Relaxed surfaces of La3MoO6 (R-3)

Miller indices refer to the conventional cell with roughly a = 10.1 Å, c = 11.4 Å. A slab's termination, or an adsorbate's site, needn't be the most stable one. Unless it was free, the lattice is the bulk crystal's, which may come from another functional.

A (12-32) slab (24 La, 8 Mo and 48 O atoms, net moment 1.6 μB), relaxed in r2SCAN+rVV10+U:
80
Lattice="9.4094 0 0 -0.7233 12.2187 0 0 0 26.7947" pbc="T T F"
La 0.074 6.667 8.054
La 6.932 0.14 8.347
O 8.992 4.593 8.445
O 7.571 10.501 8.445
O 4.756 7.206 8.45
O 5.021 1.218 8.711
O 1.991 0.716 9.061
O 1.869 6.864 9.109
La 0.838 2.692 9.19
La 6.164 8.708 9.176
Mo 3.011 11.843 9.309
Mo 3.748 5.837 9.432
O 4.91 10.784 9.488
O 5.424 4.637 9.659
O 1.866 10.19 9.719
O 8.408 1.08 9.821
O 8.098 7.193 9.79
O 2.618 3.942 9.978
La -0.182 11.276 9.988
La 7.512 4.797 10.424
La 4.555 2.628 10.513
La 1.772 8.296 11.058
O 4.029 0.284 11.216
O -0.003 3.329 11.288
O 3.355 6.363 11.404
O 6.113 8.764 11.545
O -0.315 9.458 11.576
O 6.61 2.891 11.705
Mo 7.963 7.723 11.923
La 4.792 10.774 11.931
Mo 8.301 1.586 11.98
La 1.819 4.657 12.126
O 0.628 0.274 12.18
O 0.366 6.642 12.264
O 6.873 5.941 12.456
O 6.599 11.994 12.726
O 3.451 2.958 12.844
O 3.232 9.095 12.755
La 4.868 7.257 12.988
La 2.712 0.642 13.198
La 8.495 10.634 13.57
La 6.331 4.005 13.803
O 7.815 8.305 13.989
O 7.988 2.182 14.061
O 3.881 11.509 14.107
O 4.333 5.326 14.366
O 1.445 4.602 14.529
O 1.178 10.973 14.588
La 0.019 6.585 14.654
Mo 2.919 9.676 14.824
La 6.419 0.512 14.895
Mo 3.26 3.54 14.897
O 4.629 8.383 15.129
O 2.124 1.798 15.229
O 5.113 2.529 15.346
O 7.851 4.908 15.414
O 1.83 7.904 15.515
O 7.168 10.987 15.576
La 0.048 2.958 15.734
La 6.724 8.646 16.254
La 3.729 6.484 16.366
O 8.601 7.23 16.844
La 1.214 12.156 16.758
O 9.306 1.056 17.044
O 3.14 4.097 17.036
O 5.94 6.518 17.016
O 2.768 10.151 16.987
O 6.291 0.497 17.367
Mo 7.494 5.358 17.363
Mo 7.442 11.627 17.491
O -0.058 4.508 17.639
La 0.969 8.542 17.617
La 4.964 2.507 17.677
O -0.255 10.466 17.656
O 6.152 10.018 18.051
O 3.619 0.712 18.23
O 6.62 4.07 18.304
O 2.313 6.712 18.347
La 4.25 11.087 18.449
La 1.769 4.663 18.786

A (22-43) slab (60 La, 20 Mo and 120 O atoms), relaxed in r2SCAN+rVV10+U with the first 66 atoms held:
200
Lattice="9.4094 0 0 -1.4467 33.2856 0 0 0 26.006" pbc="T T F"
O 0.371 13.749 11.118
O 4.353 30.392 11.118
O 6.851 13.053 11.174
O 1.423 29.696 11.174
La 0.765 1.247 11.412
La 4.746 17.89 11.412
O 4.631 6.157 11.619
O -0.797 22.8 11.619
La 4.795 14.228 11.785
La -0.633 30.871 11.785
O 3.176 16.074 11.931
O 7.157 32.717 11.931
O 5.381 2.94 12.035
Mo 3.62 4.249 12.012
O 1.859 5.559 11.99
O -0.047 19.583 12.035
Mo 7.601 20.892 12.012
O 5.84 22.201 11.99
O 8.045 9.068 12.093
O 2.617 25.71 12.093
La 6.426 10.914 12.239
La 0.998 27.557 12.239
O 2.608 2.342 12.406
O 6.59 18.985 12.406
La 6.474 7.252 12.613
La 1.046 23.894 12.613
O 1.44 11.393 12.907
O 4.37 12.089 12.85
O 5.422 28.036 12.907
O -1.058 28.732 12.85
La 4.478 0.851 12.969
O 8.016 5.424 13.012
La 8.459 17.494 12.969
O 2.588 22.067 13.012
La 7.466 3.044 13.141
Mo 3.258 10.269 13.055
O 7.909 15.115 13.098
La 2.038 19.687 13.141
Mo 7.239 26.912 13.055
O 2.481 31.757 13.098
O 5.076 9.146 13.203
O -0.352 25.788 13.203
O 2.146 8.45 13.259
O 6.128 25.092 13.259
La 0.042 13.287 13.497
La 4.023 29.93 13.497
O 9.336 1.554 13.704
O 3.908 18.196 13.704
La 0.09 9.625 13.87
La 4.072 26.267 13.87
O 7.881 11.471 14.016
O 2.453 28.114 14.016
O 6.563 0.955 14.075
O 4.657 14.98 14.12
Mo 2.896 16.289 14.097
O 1.135 17.598 14.075
O -0.771 31.623 14.12
Mo 6.878 32.932 14.097
O 3.34 4.464 14.178
O 7.322 21.107 14.178
La 1.721 6.31 14.324
La 5.703 22.953 14.324
O 1.885 14.381 14.491
O 5.866 31.024 14.491
La 1.77 2.648 14.698
La 5.751 19.291 14.698
O 5.648 11.968 7.817
O 0.22 28.611 7.817
O 4.508 15.1 8.007
O -0.92 31.743 8.007
O 3.662 1.658 8.071
O 7.643 18.301 8.071
La 2.274 3.464 8.232
La 6.255 20.107 8.232
Mo 4.224 13.232 8.343
Mo -1.204 29.875 8.343
La 6.375 16.323 8.448
La 0.947 32.966 8.448
O 3.041 11.515 8.497
O 7.022 28.158 8.497
O 0.349 4.484 8.766
La 4.605 9.924 8.798
O 4.331 21.127 8.766
La -0.822 26.567 8.798
O 7.933 14.612 8.882
O 2.505 31.255 8.882
O 6.752 3.921 8.958
O 4.139 7.639 8.98
La 7.612 12.29 9.014
O 1.324 20.564 8.958
O 8.121 24.282 8.98
La 2.184 28.933 9.014
O 0.993 1.736 9.056
Mo 8.497 2.802 9.063
O 4.975 18.379 9.056
Mo 3.069 19.445 9.063
O 7.403 1.063 9.267
O 1.975 17.706 9.267
La 5.506 5.843 9.404
La 0.078 22.485 9.404
La 5.342 2.139 9.646
O -0.124 10.717 9.575
La -0.086 18.782 9.646
O 3.858 27.36 9.575
O 3.76 4.12 9.842
O 7.741 20.763 9.842
O 6.605 10.224 9.976
O 1.177 26.867 9.976
Mo 8.389 8.941 10.106
O 3.197 13.709 10.104
La 1.74 15.597 10.124
Mo 2.961 25.584 10.106
O 7.179 30.352 10.104
La 5.721 32.24 10.124
O 0.632 7.734 10.196
O 4.613 24.377 10.195
O 7.278 7.008 10.387
La 1.782 11.741 10.446
O 1.85 23.65 10.387
La 5.763 28.384 10.446
O 5.127 0.024 10.841
La -0.19 5.555 10.754
O 6.15 16.023 10.809
O -0.301 16.667 10.841
La 3.791 22.198 10.754
O 0.722 32.666 10.809
O 3.44 9.999 10.943
O 7.421 26.641 10.943
La 2.769 7.659 10.987
Mo 7.971 14.873 10.976
La 6.751 24.301 10.987
Mo 2.543 31.516 10.976
O 8.715 3.115 11.067
O 3.287 19.758 11.067
O 9.036 7.509 14.934
O 3.608 24.151 14.934
O 3.231 0.824 15.11
Mo 7.996 5.658 15.146
La 3.748 12.891 15.08
O 7.212 17.467 15.11
Mo 2.568 22.301 15.146
La 7.73 29.534 15.08
O 2.9 10.589 15.17
O 6.881 27.232 15.17
O 6.885 3.877 15.335
O 6.271 6.921 15.266
La 6.718 15.014 15.318
O 1.457 20.52 15.335
O 0.843 23.564 15.266
La 1.29 31.656 15.318
O 0.376 4.49 15.388
O 4.358 21.133 15.388
La 4.378 8.771 15.735
La -1.05 25.414 15.735
O 8.625 13.514 15.794
O 3.197 30.157 15.794
La 4.782 4.983 15.9
O 3.262 6.685 15.949
O 5.873 12.882 15.934
La -0.646 21.625 15.9
O 7.243 23.328 15.949
O 0.445 29.525 15.934
Mo 7.446 11.622 15.986
Mo 2.018 28.265 15.986
O -0.254 10.157 16.279
O 2.742 16.461 16.281
O 3.727 26.8 16.279
O 6.723 33.104 16.281
La 6.54 1.756 16.428
O 6.369 9.895 16.406
La 1.111 18.399 16.428
O 0.941 26.537 16.406
La 0.989 14.718 16.678
La 4.97 31.361 16.678
La 7.858 8.252 16.801
La 2.43 24.895 16.801
O 4.514 2.898 16.929
O 8.495 19.541 16.929
Mo 3.435 1.141 17.103
O 1.532 2.238 17.147
O 2.406 12.994 17.137
Mo 7.416 17.783 17.103
O 5.513 18.881 17.147
O 6.387 29.637 17.137
O 5.165 0.008 17.199
O -0.263 16.651 17.199
O 8.13 5.921 17.289
La 1.846 10.762 17.29
O 6.134 16.101 17.347
O 2.702 22.563 17.289
La 5.828 27.405 17.29
O 0.706 32.744 17.347
La 0.035 4.12 17.64
La 4.016 20.763 17.64
O 3.295 9.315 17.675
O 7.276 25.958 17.675
La 0.245 0.412 17.854
La 4.227 17.054 17.854
O 8.243 2.308 18.027
O 2.815 18.95 18.027

A (21-31) slab (48 La, 16 Mo and 96 O atoms), relaxed in r2SCAN+rVV10+U with the first 64 atoms held:
160
Lattice="13.8089 0 0 -1.4786 14.9184 0 0 0 28.1804" pbc="T T F"
La 4.929 7.14 11.821
La 11.833 7.14 11.821
La 2.342 9.759 11.86
La 9.246 9.759 11.86
Mo 2.466 13.94 12.016
Mo 9.371 13.94 12.016
La 4.07 3.203 12.173
La 10.974 3.203 12.173
La 1.483 5.821 12.211
La 8.387 5.821 12.211
La 0.806 0.819 12.35
La 7.71 0.819 12.35
O 6.46 2.918 12.465
O 13.364 2.918 12.465
O 3.244 1.025 12.572
O 10.148 1.025 12.572
O 4.546 14.118 12.694
O 11.451 14.118 12.694
O 3.773 5.48 13.042
O 10.677 5.48 13.042
O 4.379 9.164 13.037
O 11.284 9.164 13.037
O 0.025 7.502 13.181
O 6.929 7.502 13.181
Mo -0.493 9.538 13.601
Mo 6.412 9.538 13.601
O -1.01 11.574 14.021
O 5.894 11.574 14.021
O 1.54 9.911 14.165
O 8.444 9.911 14.165
O 2.146 13.595 14.16
O 9.05 13.595 14.16
O 1.373 4.957 14.508
O 8.277 4.957 14.508
O 4.154 3.132 14.63
O 11.058 3.132 14.63
O 0.938 1.239 14.737
O 7.842 1.239 14.737
La -0.313 3.337 14.852
La 6.591 3.337 14.852
La 3.327 0.954 15.03
La 10.232 0.954 15.03
La 4.436 13.254 14.991
La 11.341 13.254 14.991
Mo 3.452 5.135 15.186
Mo 10.357 5.135 15.186
La 3.577 9.317 15.342
La 10.481 9.317 15.342
La 0.99 11.935 15.381
La 7.894 11.935 15.381
La 0.313 6.933 15.52
La 7.218 6.933 15.52
O 5.967 9.032 15.635
O 12.871 9.032 15.635
O 2.751 7.139 15.742
O 9.655 7.139 15.742
O 5.532 5.314 15.864
O 12.436 5.314 15.864
O 5.365 0.359 16.207
O 12.269 0.359 16.207
O 3.28 11.594 16.212
O 10.184 11.594 16.212
O -0.468 13.616 16.351
O 6.436 13.616 16.351
O 1.333 12.711 7.982
O 8.236 12.708 7.983
O 3.193 1.499 8.051
O 10.097 1.498 8.052
O 3.601 5.848 8.306
O 10.505 5.847 8.306
O 0.345 3.954 8.409
O 7.249 3.955 8.409
O 0.854 7.526 8.383
O 7.758 7.527 8.382
La 6.045 5.999 8.514
La 12.949 5.998 8.514
La 2.65 3.731 8.65
La 9.554 3.73 8.65
La 5.32 1.175 8.728
La 12.224 1.174 8.729
Mo 2.838 7.673 9.009
Mo 9.742 7.673 9.009
La 3.118 11.908 9.016
La 10.023 11.907 9.016
La 0.632 14.498 9.028
La 7.537 14.497 9.028
La -0.19 9.662 9.167
La 6.715 9.663 9.167
O 5.43 11.636 9.34
O 12.336 11.636 9.339
O 2.211 9.763 9.42
O 9.116 9.763 9.42
O 5.007 7.999 9.498
O 11.911 7.999 9.497
O 4.836 3.081 9.839
O 11.74 3.08 9.84
O 2.891 14.357 9.875
O 9.794 14.356 9.874
O 0.418 1.339 9.967
O 7.323 1.339 9.967
Mo -0.03 3.42 10.422
Mo 6.874 3.42 10.422
O -0.535 5.465 10.792
O 6.369 5.465 10.793
O 2.02 3.811 10.922
O 8.924 3.811 10.922
O 2.655 7.494 11.035
O 9.559 7.494 11.035
O 0.412 13.754 11.295
O 7.317 13.754 11.295
O 3.137 11.943 11.401
O 10.041 11.943 11.401
O -0.058 9.988 11.483
O 6.847 9.989 11.483
La 5.608 12.131 11.678
La 12.513 12.131 11.678
Mo 0.516 0.728 16.761
Mo 7.421 0.728 16.761
O 0.042 2.757 17.116
O 6.946 2.757 17.116
O 2.539 1.049 17.3
O 9.443 1.049 17.3
O 3.086 4.758 17.262
O 9.991 4.758 17.262
O 0.888 11.204 17.632
O 7.793 11.204 17.632
O 3.643 9.258 17.762
O 10.547 9.257 17.762
O 0.557 7.489 17.852
O 7.461 7.489 17.851
La -0.841 9.655 18.14
La 6.063 9.655 18.14
La 5.383 4.269 18.183
La 12.287 4.269 18.183
La 2.865 7.031 18.187
La 9.77 7.031 18.187
Mo 2.999 11.419 18.217
Mo 9.904 11.419 18.217
La 4.649 0.428 18.531
La 11.553 0.427 18.531
La 1.942 3.171 18.545
La 8.846 3.171 18.545
O 5 11.711 18.734
O 11.904 11.711 18.734
La -0.162 13.187 18.704
La 6.742 13.187 18.704
O 0.078 0.246 18.755
O 6.982 0.246 18.755
O 2.262 13.227 18.917
O 9.166 13.227 18.917
O 4.118 2.585 19.182
O 11.023 2.585 19.182
O 0.547 4.938 19.177
O 7.452 4.938 19.177
O 4.799 6.251 19.29
O 11.704 6.252 19.29
Mo -0.255 6.926 19.646
Mo 6.65 6.926 19.647
O -0.29 8.742 20.16
O 6.615 8.742 20.16

A (22-43) slab (60 La, 20 Mo and 120 O atoms), relaxed in r2SCAN+rVV10+U with the first 70 atoms held:
200
Lattice="9.4094 0 0 -1.4467 33.2856 0 0 0 26.1096" pbc="T T F"
O 5.076 9.146 11.118
O -0.352 25.788 11.118
O 2.146 8.45 11.174
O 6.128 25.092 11.174
La 0.042 13.287 11.412
La 4.023 29.93 11.412
O 9.336 1.554 11.619
O 3.908 18.196 11.619
La 0.09 9.625 11.785
La 4.072 26.267 11.785
O 7.881 11.471 11.931
O 2.453 28.114 11.931
O 6.563 0.955 11.99
O 4.657 14.98 12.035
Mo 2.896 16.289 12.012
O 1.135 17.598 11.99
O -0.771 31.623 12.035
Mo 6.878 32.932 12.012
O 3.34 4.464 12.093
O 7.322 21.107 12.093
La 1.721 6.31 12.239
La 5.703 22.953 12.239
O 1.885 14.381 12.406
O 5.866 31.024 12.406
La 1.77 2.648 12.613
La 5.751 19.291 12.613
O 6.145 6.79 12.907
O 9.074 7.486 12.85
O 0.717 23.432 12.907
O 3.646 24.128 12.85
O 3.311 0.821 13.012
La 3.754 12.891 12.969
O 7.293 17.463 13.012
La 7.736 29.534 12.969
Mo 7.963 5.666 13.055
O 3.205 10.511 13.098
La 6.743 15.084 13.141
Mo 2.535 22.309 13.055
O 7.186 27.154 13.098
La 1.315 31.727 13.141
O 0.371 4.542 13.203
O 4.353 21.185 13.203
O 6.851 3.846 13.259
O 1.423 20.489 13.259
La 4.746 8.683 13.497
La -0.682 25.326 13.497
O 8.612 13.593 13.704
O 3.184 30.236 13.704
La 4.795 5.021 13.87
La -0.633 21.664 13.87
O 3.176 6.868 14.016
O 7.157 23.51 14.016
O -0.047 10.376 14.12
Mo 7.601 11.686 14.097
O 5.84 12.995 14.075
O 3.934 27.019 14.12
Mo 2.173 28.328 14.097
O 0.412 29.638 14.075
O 2.617 16.504 14.178
O 6.598 33.147 14.178
La 6.426 1.707 14.324
La 0.998 18.35 14.324
O 6.59 9.778 14.491
O 1.162 26.421 14.491
La 1.046 14.688 14.698
La 5.028 31.331 14.698
O 4.37 2.882 14.935
O 8.351 19.525 14.935
O 1.44 2.186 14.992
O 5.422 18.829 14.992
O -0.101 10.229 7.722
O 0.914 7.437 7.82
O 2.934 13.645 8.077
O 6.985 30.244 8.113
La 1.541 15.493 8.232
La 5.564 32.115 8.241
Mo 8.914 8.585 8.342
O 7.771 7.053 8.441
La 1.704 11.729 8.431
O 2.264 23.192 8.459
La 5.811 28.395 8.466
La 3.854 21.889 8.718
La -0.084 5.273 8.835
O -0.365 16.489 8.769
O 3.68 33.131 8.773
O 3.226 10.018 8.878
O 7.215 26.659 8.88
O 8.876 3.06 8.984
O 0.258 13.715 9.016
Mo 7.769 14.824 9.044
O 6.035 15.949 8.951
O 3.369 19.637 8.984
O 4.276 30.335 8.977
Mo 2.387 31.452 9.029
O 0.665 32.617 8.984
La 2.919 7.702 9.058
O 6.665 13.08 9.249
La 7.098 24.287 9.15
O 1.302 29.716 9.229
La 0.822 1.227 9.418
La 4.78 17.896 9.401
O 4.607 6.157 9.644
La 4.617 14.206 9.656
La -0.725 30.82 9.687
O 3.024 16.137 9.831
O -0.778 22.793 9.752
O 7.046 32.78 9.82
O 1.9 5.612 9.931
O 5.907 22.381 9.917
O 7.933 9.165 9.962
Mo 3.707 4.314 10.116
Mo 7.657 20.986 10.093
O 5.353 3.126 10.179
La 6.393 11.039 10.183
O -0.124 19.753 10.225
O 2.529 25.86 10.184
La 1.021 27.573 10.187
O 2.607 2.406 10.325
O 6.552 19.052 10.338
La 1.291 23.822 10.382
La 6.475 7.157 10.512
O 1.415 11.388 10.745
O 5.425 28.069 10.716
La 4.516 0.931 10.765
O 4.36 12.071 10.81
La 8.481 17.595 10.761
O -1.065 28.72 10.82
O 8.14 5.417 10.874
La 7.476 3.046 11.036
Mo 3.251 10.27 10.984
O 7.993 15.122 11.042
La 2.027 19.713 10.985
O 2.8 22.013 10.979
Mo 7.247 26.912 10.991
O 2.588 31.78 11.029
Mo 3.251 1.062 15.119
O 7.697 5.962 15.13
La 8.47 8.262 15.125
O 2.504 12.853 15.068
Mo 7.246 17.705 15.126
La 3.021 24.929 15.074
O 6.463 29.48 15.081
O 2.358 22.558 15.236
La 2.017 10.38 15.348
O 6.137 15.904 15.3
La 5.981 27.043 15.345
O 0.707 32.54 15.29
O -0.327 16.587 15.365
O 3.626 33.191 15.394
La 4.023 20.817 15.597
La 9.206 4.153 15.727
O 3.945 8.922 15.771
O 7.89 25.569 15.784
La 0.067 0.401 15.922
O 7.968 2.114 15.926
O 1.212 8.222 15.884
La 4.104 16.936 15.926
O 5.144 24.849 15.931
Mo 2.84 6.989 16.016
Mo 6.79 23.661 15.993
O 2.564 18.809 16.148
O 4.59 5.593 16.192
O -0.812 22.363 16.178
O 7.473 11.838 16.278
O 2.005 28.48 16.289
O 1.866 5.182 16.357
La 0.366 30.44 16.423
La 5.881 13.769 16.454
O 5.89 21.818 16.464
La 5.717 10.078 16.709
La 0.266 26.747 16.691
O 3.832 14.895 16.861
O 7.749 31.544 16.881
La 3.399 3.688 16.959
O 7.128 8.338 17.125
Mo 2.729 13.151 17.066
O 0.83 14.26 17.094
La 7.579 20.273 17.051
O 1.621 24.914 17.126
O -1.024 28.643 17.126
Mo 6.663 29.808 17.08
O 4.775 30.925 17.133
O 3.283 1.315 17.229
O 4.463 12.025 17.159
O 7.271 17.957 17.232
O 1.453 11.486 17.341
La 1.171 22.701 17.274
O 5.371 28.129 17.337
La 6.643 6.086 17.391
La 3.24 32.865 17.643
O 8.233 4.783 17.651
La -0.616 16.245 17.678
O 2.727 20.922 17.669
Mo 1.583 19.389 17.768
La -0.453 12.482 17.878
La 3.486 29.145 17.869
O 7.564 14.329 18.033
O 2.065 31.016 17.997
O 0.173 20.538 18.289
O 1.189 17.745 18.39

A (2-1-13) slab (48 La, 16 Mo and 96 O atoms), relaxed in r2SCAN+rVV10+U:
160
Lattice="13.8089 0 0 -0.4929 15.8659 0 0 0 27.6428" pbc="T T F"
O 1.164 1.04 7.993
O 12.545 2.508 8.081
Mo 0.726 2.877 8.166
O 10.166 10.049 8.342
O 3.239 10.128 8.288
La 7.909 9.704 8.422
La 0.979 9.835 8.374
O 10.512 14.439 8.607
O 3.736 14.513 8.602
La 12.767 0.045 8.672
O 2.461 3.621 8.675
La 6.074 0.106 8.818
La 11.59 4.357 9.047
La 4.489 4.641 9.157
O 7.898 1.542 9.264
O 1.886 7.914 9.279
O -0.043 4.63 9.424
O 8.822 7.846 9.413
O 1.117 11.744 9.412
La 3.485 12.214 9.433
La 10.338 12.163 9.478
O 6.714 4.762 9.594
Mo 10.818 8.491 9.64
Mo 3.859 8.554 9.587
O 7.98 11.561 9.563
O 6.026 8.938 9.681
O 12.958 9.002 9.701
O 6.954 14.541 9.66
La 2.102 15.777 9.713
O 0.02 14.737 9.774
La 8.974 15.77 9.98
O 11.526 6.539 10.239
O 4.467 6.626 10.36
La 0.187 6.959 10.512
La 7.074 6.895 10.62
O 11.732 0.583 10.694
O 4.865 0.668 10.662
La 8.062 3.262 10.867
O 10.587 3.673 10.884
O 5.322 12.418 10.916
O 12.238 12.411 10.88
Mo 0.483 13.075 10.945
O 3.621 9.98 11.002
Mo 7.387 13 11.009
La 1.43 3.49 11.109
O 3.894 3.803 11.109
O 10.53 9.927 11.055
O 2.469 13.772 11.075
O 9.376 13.654 11.175
O 2.365 1.419 11.775
La 5.914 10.269 11.768
La 12.796 10.287 11.832
O 9.298 1.362 11.966
La 11.445 14.327 12.126
La 4.525 14.355 12.107
Mo 11.35 2.057 12.216
O 8.357 5.542 12.196
O 1.441 5.591 12.162
Mo 4.467 2.066 12.26
O 13.438 2.756 12.426
O 0.497 8.439 12.386
O 0.93 11.527 12.398
O 6.51 2.702 12.524
La 10.707 5.661 12.463
O 7.374 8.43 12.493
O 7.795 11.513 12.526
La 3.838 5.694 12.6
O -0.049 14.318 12.621
O 6.872 14.334 12.614
La 2.438 9.823 13.041
La 9.348 9.789 13.093
La 0.706 0.705 13.383
O 5.099 0.444 13.536
O 12.046 0.478 13.516
La 7.606 0.693 13.471
O 11.037 3.659 13.725
O 5.861 6.23 13.727
O 12.735 6.276 13.739
O 4.125 3.629 13.811
Mo 0.965 6.927 13.806
Mo 7.914 6.875 13.838
O 4.754 10.173 13.833
O 9.953 7.526 13.905
O 3.018 7.572 13.916
O 11.651 10.143 13.918
O 10.642 13.324 14.128
O 3.78 13.358 14.108
La 1.273 13.109 14.174
La 8.172 13.097 14.262
La 6.441 3.979 14.603
La 13.34 4.013 14.552
La 5.041 8.108 15.044
O 1.515 15.334 15.03
O 8.436 15.35 15.023
O 1.084 2.289 15.118
O 2.369 11.1 15.12
O 7.95 2.275 15.246
O 1.505 5.372 15.15
La 11.981 8.141 15.182
O 9.25 11.046 15.217
O 8.382 5.363 15.257
O 0.522 8.26 15.447
Mo 4.412 11.736 15.384
Mo 11.338 11.745 15.429
O 7.438 8.211 15.482
La 3.862 15.313 15.537
La 10.75 15.34 15.519
O 13.39 12.44 15.678
La 9.892 3.515 15.812
La 2.966 3.533 15.876
O 6.514 12.383 15.869
O 13.312 0.148 16.469
O 4.985 9.999 16.535
La 7.448 10.312 16.535
O 6.41 0.03 16.568
Mo 1.492 0.802 16.635
O 5.258 3.821 16.642
O 12.158 3.876 16.589
Mo 8.396 0.727 16.699
O 3.558 1.384 16.728
O 10.45 1.391 16.764
O 12.101 10.129 16.76
La 0.817 10.54 16.777
La 1.806 6.907 17.024
O 4.014 13.134 16.982
O 10.956 13.219 16.95
La 8.692 6.843 17.132
O 4.412 7.176 17.283
O 11.163 7.263 17.405
La 13.221 13.897 17.664
O 9.73 4.8 17.943
La 6.284 13.891 17.931
O 8.366 14.931 17.87
O 2.853 4.863 17.962
Mo 11.87 5.311 18.004
O 2.165 9.039 18.049
O 1.432 15.127 17.984
O 0.899 2.24 18.081
Mo 5.02 5.248 18.057
La 5.395 1.588 18.212
La 12.35 1.638 18.167
O 7.762 2.058 18.232
O 0.058 5.956 18.231
O 8.924 9.172 18.219
O 6.993 5.888 18.365
O 0.981 12.26 18.379
La 4.391 9.161 18.486
La 11.099 9.444 18.597
La 2.805 13.696 18.826
O 6.419 10.179 18.966
La 9.921 13.756 18.973
O 4.65 15.154 19.041
O 11.683 15.229 19.037
La 0.97 4.097 19.222
O 12.523 3.753 19.303
La 7.901 3.967 19.271
O 5.64 3.674 19.356
Mo 8.154 10.924 19.478
O 10.143 11.294 19.562
O 7.714 12.761 19.65

A (11-23) slab (48 La, 16 Mo and 96 O atoms, net moment 2 μB), relaxed in r2SCAN+rVV10+U with the first 60 atoms held:
160
Lattice="13.8089 0 0 0.4929 15.8659 0 0 0 27.562" pbc="T T F"
O 3.28 15.81 11.688
O 10.184 15.81 11.688
O 5.894 13.62 11.768
O 12.799 13.62 11.768
O 5.474 8.906 12.135
O 12.378 8.906 12.135
La 0.99 14.995 12.067
La 7.894 14.995 12.067
O 3.168 11.079 12.249
O 10.072 11.079 12.249
O 3.886 6.317 12.387
O 10.791 6.317 12.387
La 3.084 8.627 12.433
La 9.989 8.627 12.433
La 5.606 11.31 12.444
La 12.51 11.31 12.444
Mo 5.919 6.898 12.734
Mo 12.823 6.898 12.734
La 6.232 2.486 13.025
La 13.136 2.486 13.025
La 1.849 5.169 13.036
La 8.753 5.169 13.036
O 1.047 7.479 13.082
O 7.951 7.479 13.082
O 1.765 2.717 13.22
O 8.67 2.717 13.22
O 6.364 4.89 13.334
O 13.268 4.89 13.334
La 4.436 14.666 13.402
La 11.341 14.666 13.402
O 5.943 0.176 13.701
O 12.848 0.176 13.701
O 2.146 13.852 13.781
O 9.05 13.852 13.781
O 0.387 11.041 14.078
O 7.291 11.041 14.078
Mo 2.466 11.727 14.225
Mo 9.371 11.727 14.225
O 4.546 12.412 14.371
O 11.451 12.412 14.371
O 5.401 7.411 14.749
O 12.306 7.411 14.749
O 2.787 9.601 14.668
O 9.691 9.601 14.668
La 0.497 8.787 15.047
La 7.401 8.787 15.047
O 4.981 2.697 15.116
O 11.885 2.697 15.116
O 2.675 4.87 15.229
O 9.579 4.87 15.229
O 3.393 0.109 15.368
O 10.298 0.109 15.368
La 2.591 2.419 15.414
La 9.496 2.419 15.414
La 5.113 5.101 15.425
La 12.017 5.101 15.425
Mo 5.426 0.689 15.715
Mo 12.33 0.689 15.715
La 6.232 12.144 16.005
La 13.136 12.144 16.005
O 10.154 9.201 7.593
O 7.704 7.54 8.425
O 9.863 6.105 8.541
O 0.955 7.557 8.467
O 3.243 6.209 8.748
Mo 9.604 8.053 8.744
O 12.826 3.962 8.94
O 4.184 9.09 8.937
O 5.888 3.854 8.951
Mo 2.742 7.986 9.002
La 0.87 5.2 9.144
La 7.716 5.244 9.07
O 5.671 15.168 9.182
O 3.157 1.473 9.331
O 10.04 1.495 9.319
O 12.595 15.21 9.257
La 3.363 15.064 9.385
La 10.295 15.079 9.4
La 5.507 1.642 9.482
La 12.369 1.736 9.506
O 11.054 12.799 9.534
O 4.142 12.806 9.553
Mo 6.153 13.249 9.789
Mo 13.054 13.247 9.791
La 13.249 8.702 9.934
La 6.419 8.774 9.878
O 11.087 7.836 9.979
La 2.315 11.523 10.148
La 9.208 11.528 10.126
O 1.383 13.71 10.062
O 8.284 13.731 10.051
La 11.244 5.233 10.259
O 1.884 9.122 10.348
O 8.821 9.119 10.26
O 6.765 11.217 10.306
O 13.621 11.186 10.263
La 4.412 4.961 10.426
O 13.434 6.345 10.737
O 6.363 6.409 10.689
O 2.119 4.176 10.792
O 9.003 4.241 10.78
O 7.257 1.349 11.092
O 0.356 1.356 11.085
Mo 2.441 2.068 11.248
Mo 9.355 2.116 11.235
O 4.528 2.705 11.419
O 11.423 2.76 11.401
La 1.885 14.819 16.048
La 8.785 14.813 16.019
O 0.555 1.248 16.09
O 7.446 1.273 16.093
O 1.789 12.34 16.17
O 8.664 12.328 16.182
La 3.94 8.448 16.372
La 10.916 8.494 16.389
O 12.766 9.908 16.403
O 6.355 14.556 16.401
O 13.271 14.585 16.453
O 5.882 9.882 16.636
O 1.677 7.716 16.825
O 8.557 7.684 16.813
O 6.8 4.853 17.044
O 13.731 4.903 17.05
Mo 8.889 5.546 17.21
Mo 1.999 5.558 17.206
O 4.103 6.24 17.351
O 10.962 6.209 17.373
O 2.377 3.463 17.594
O 4.838 1.19 17.748
O 9.146 3.375 17.695
O 11.724 1.236 17.774
La 6.795 2.677 17.973
O 9.818 14.321 18.008
La 0.102 2.599 18.112
O 2.941 14.3 18.063
O 5.11 12.309 18.168
O 11.948 12.376 18.192
La 2.609 11.912 18.268
La 9.508 11.931 18.298
O 3.546 9.726 18.394
O 10.387 9.754 18.39
La 5.079 14.684 18.36
La 11.937 14.694 18.397
Mo 5.666 10.224 18.643
Mo 12.483 10.318 18.835
La 12.76 5.987 18.947
O 0.766 10.743 18.87
O 7.653 10.681 18.912
La 5.818 5.99 18.979
O 8.163 6.12 19.116
O 1.289 6.154 19.126
O 12.997 8.268 19.084
La 8.482 8.425 19.075
La 1.49 8.475 19.064
O 6.141 8.311 19.226
La 3.447 2.424 19.344
La 10.512 2.509 19.272
O 5.396 3.754 19.433
O 12.224 3.723 19.498
O 1.42 1.75 19.621
